Relaxed structures from a DFT study of a Si dangling bond (backed by two Si and one Ge) near the interface of HfO2/SiO2 on Si0.75Ge0.25(001) strained to Si

They can include metastable forms and reference structures, such as a clean host or a free molecule. Learned potentials proposed many of the starting structures, and made any amorphous part.

A reaction's end (Ge22H5Hf33O130Si100, net moment 1 μB), relaxed in HSE06:
290
Lattice="10.8885 0 0 0 10.8885 0 1.0626 -0.3853 38.1647" pbc="T T T"
O 2.855 2.752 0.155
Si 4.058 3.849 0.233
O 8.326 8.129 0.194
Si 9.49 9.26 0.198
Si 1.605 1.735 0.342
Si 2.01 7.052 0.276
Si 4.084 9.387 0.283
Si 7.216 6.973 0.404
Si 7.507 1.789 0.487
Si 9.146 3.553 0.497
Si 0.26 8.128 1.501
Ge 2.84 0.044 1.564
Si 8.526 0.042 1.638
Si 5.69 2.765 1.623
Si 3.076 5.501 1.639
Ge 5.596 8.172 1.644
Ge 8.311 5.372 1.747
Ge 0.068 2.74 1.785
Si 4.309 1.364 2.941
Ge 1.566 4.205 2.99
Si 9.825 6.777 2.951
Si 1.527 9.505 2.975
Ge 7.031 9.607 2.966
Si 6.923 4.077 3.145
Si 4.34 6.792 3.112
Si 9.769 1.276 3.184
Ge 8.414 8.144 4.348
Si 5.622 0.029 4.383
Ge 2.94 2.725 4.361
Si 8.353 2.699 4.435
Si 0.204 5.492 4.44
Si 2.919 8.186 4.375
Si 5.655 5.46 4.519
Si 0.267 10.827 4.475
Si 1.574 6.836 5.748
Si 1.595 1.353 5.799
Si 6.984 1.351 5.753
Si 4.266 4.092 5.782
Si 9.742 4.079 5.778
Si 7.051 6.816 5.819
Si 4.294 9.533 5.766
Si 9.751 9.501 5.769
Ge 8.363 -0.018 7.141
Ge 5.618 2.701 7.149
Si 2.975 0.029 7.163
Si 0.218 2.716 7.159
Ge 2.91 5.463 7.167
Si 8.417 5.456 7.169
Ge 11.075 8.128 7.173
Si 5.667 8.18 7.164
Si 9.745 1.352 8.516
Si 1.549 4.083 8.547
Ge 7.007 4.105 8.534
Si 4.329 6.802 8.535
Ge 1.579 9.551 8.531
Si 4.299 1.352 8.583
Si 9.729 6.777 8.595
Si 7.015 9.513 8.562
Si 5.696 0.009 9.931
Si 11.041 -0.02 9.908
Si 2.957 2.776 9.901
Si 11.101 5.426 9.948
Si 5.638 5.45 9.947
Si 8.366 8.156 9.943
Ge 8.363 2.677 9.951
Ge 2.971 8.158 9.953
Si 1.562 1.371 11.114
Si 9.704 4.095 11.275
Si 1.571 6.785 11.315
Si 6.992 6.802 11.285
Si 4.384 9.538 11.279
Si 9.702 9.517 11.34
Si 7.003 1.321 11.393
Si 4.318 4.093 11.355
Ge 2.963 0.084 12.51
Ge 11.063 2.629 12.536
Ge 8.328 5.436 12.71
Si 2.99 5.522 12.696
Si 11.102 8.151 12.67
Si 8.339 -0.056 12.782
Si 5.668 2.712 12.766
Ge 5.689 8.166 12.753
Ge 1.566 4.058 13.853
Si 1.655 9.558 13.859
Si 9.775 1.278 14.036
Si 4.292 1.31 14.071
Si 9.748 6.821 14.061
Si 6.983 4.063 14.185
Si 4.244 6.891 14.187
Ge 7.041 9.501 14.338
Si 2.633 2.488 15.218
Si 10.919 5.179 15.222
Si 0.548 0.139 15.281
Si 8.722 2.902 15.328
Si 3.269 8.755 15.353
Si 5.066 10.402 15.395
Si 5.84 5.736 15.473
Si 8.266 7.811 15.617
O 1.56 1.352 15.671
O 9.822 4.054 15.734
O 7.081 6.724 15.835
H 0.806 5.778 16.322
O 3.019 3.296 16.554
O 8.247 2.088 16.652
O 11.201 10.221 16.677
H 5.319 -0.057 16.797
O 2.487 8.656 16.804
O 5.112 5.427 16.883
O 8.927 8.067 17.08
Si 1.286 9.355 17.679
O 6.439 3.454 17.776
Si 7.839 2.692 18.116
Si 2.561 3.363 18.114
O 10.05 5.902 18.098
O 1.048 3.98 18.214
Si 5.332 4.553 18.233
Si 9.804 7.482 18.336
O 11.239 8.222 18.33
O 9.178 3.508 18.563
O 2.615 1.879 18.703
O 3.834 4.16 18.745
Si 10.474 4.487 18.793
O 1.942 10.265 18.825
O 7.406 1.591 19.176
O 6.073 5.294 19.438
H 5.465 7.902 19.416
Si 2.01 0.758 19.688
O 9.027 7.731 19.738
O 11.384 1.247 20.016
O 6.58 10.203 20.212
O 10.666 4.718 20.355
Si 7.473 0.622 20.476
O 9.066 0.302 20.615
O 2.85 0.61 21.032
Si 6.379 5.034 21.002
Hf 5.893 8.566 21.06
Si 10.351 1.036 21.222
O 7.816 4.405 21.318
Si 9.145 7.97 21.348
O 5.227 4.067 21.62
O 6.314 6.523 21.644
O 3.324 5.828 21.824
O 10.29 8.929 21.779
O 7.051 1.312 21.855
Hf 9.704 4.464 22.018
O 7.728 8.473 22.027
O 10.044 2.425 22.066
O 4.215 8.326 22.15
O 9.277 6.557 22.188
O 1.605 7.785 22.248
O 2.797 3.2 22.355
Si 3.86 4.397 22.385
O 10.992 0.271 22.491
Si 3.045 7.244 22.542
O 4.987 -0.217 22.831
Hf 3.202 1.017 22.948
O 11.276 4.835 23.314
Hf 0.668 9.248 23.28
Hf 7.529 6.674 23.452
O 2.516 10.002 23.531
Hf 6.445 0.935 23.695
O 1.574 1.817 23.912
O 4.847 2.158 23.858
O 3.794 4.668 24.027
O 6.454 5.037 23.995
Hf 10.429 1.555 24.112
O 8.842 4.886 24.1
O 8.4 2.043 24.2
O 3.326 7.24 24.207
O 5.872 7.617 24.24
Hf 4.463 9.255 24.235
Hf 1.83 3.819 24.332
O 11.442 7.832 24.793
Hf 10.41 6.039 24.89
O 8.706 7.45 24.926
O 10.608 10.619 24.898
O 6.279 10.154 24.958
Hf 7.498 3.635 25.17
Hf 5.029 5.954 25.156
O 3.74 0.398 25.279
O 10.976 3.097 25.426
O 1.352 5.508 25.632
O 6.548 1.681 25.73
Hf 4.517 2.26 25.938
O 2.678 3.049 26.085
O 5.586 4.06 26.124
Hf 2.146 7.344 26.138
O 3.691 8.812 26.147
O 6.682 6.296 26.518
O 3.738 6.059 26.677
O 8.594 9.767 26.687
O 9.746 6.003 26.765
Hf 6.815 -0.221 26.857
Hf 8.279 7.589 26.921
Hf 10.514 10.438 26.935
O 1.439 0.789 27.029
O 1.259 9.128 27.024
Hf 3.015 10.489 27.047
O 7.969 3.756 27.083
O 9.917 1.464 27.205
Hf 0.91 2.728 27.303
O 4.686 0.891 27.557
O 6.458 8.859 27.709
Hf 6.483 4.915 28.052
O 1.918 6.912 28.223
O 9.96 7.932 28.18
O 7.256 1.109 28.347
O 10.36 3.914 28.375
Hf 8.845 2.494 28.528
O 2.205 3.805 28.497
O 4.883 3.645 28.614
Hf 3.344 5.489 28.636
O 8.005 6.164 28.723
Hf 9.932 5.865 28.887
O 5.19 6.397 29.014
O 2.768 9.703 29.019
O 10.609 10.329 29.033
Hf 0.82 8.513 29.116
Hf 5.579 1.842 29.355
O 0.912 1.869 29.548
Hf 5.748 8.344 29.529
O 7.267 3.443 29.576
O 5.381 10.482 29.854
O 3.711 1.497 30.087
O 11.043 6.943 30.278
O 9.245 1.861 30.433
Hf 2.355 2.974 30.354
O 2.896 5.116 30.543
O 7.358 8.229 30.526
Hf 10.877 0.486 30.731
Hf 3.569 10.352 30.676
O 9.521 4.625 30.945
O 0.921 9.355 31.037
O 4.393 8.467 31.059
O 5.847 2.469 31.424
Hf 7.911 3.221 31.541
O 1.935 0.831 31.79
O 1.065 3.689 31.827
Si 10.578 4.482 32.139
Si 7.703 8.415 32.086
O 3.507 3.388 32.231
O 7.073 4.906 32.259
Hf 11.151 7.855 32.265
O 9.878 0.082 32.443
O 2.387 7.211 32.43
O 9.162 7.86 32.358
O 7.452 9.955 32.49
Hf 2.506 5.184 32.596
Si 4.82 2.592 32.678
O 7.825 1.711 32.828
O 11.229 5.807 32.781
O 6.509 7.586 32.913
O 3.225 9.835 32.885
Si 8.412 0.242 33.083
O 4.237 1.132 33.101
O 4.735 5.948 33.113
Hf 4.058 7.947 33.096
Si 2.741 0.464 33.164
Si 6.38 5.938 33.244
O 9.804 3.566 33.27
O 5.421 3.308 34.024
O 11.195 8.689 34.092
O 1.921 0.767 34.492
O 2.436 5.185 34.576
O 8.272 0.048 34.715
O 7.191 5.843 34.668
Si 9.997 3.416 34.909
O 3.432 7.602 34.985
O 11.518 2.871 35.289
O 9.276 7.441 35.436
O 3.492 2.514 35.547
O 8.819 2.479 35.471
Si 5.114 2.773 35.533
O 9.63 4.884 35.473
Si 10.774 8.111 35.514
Si 1.961 1.937 35.607
Si 8.491 6.042 35.617
Si 2.456 6.439 35.578
Si 7.816 1.222 35.711
O 6.207 1.558 35.685
O 11.846 6.974 35.918
O 5.446 3.755 36.808
O 10.813 9.185 36.782
O 1.871 1.236 37.076
O 2.866 5.856 37.06
O 7.868 5.98 37.127
O 8.11 0.748 37.23
H 5.801 9.579 37.249
H 10.728 3.626 37.365
O 4.027 7.91 38.001
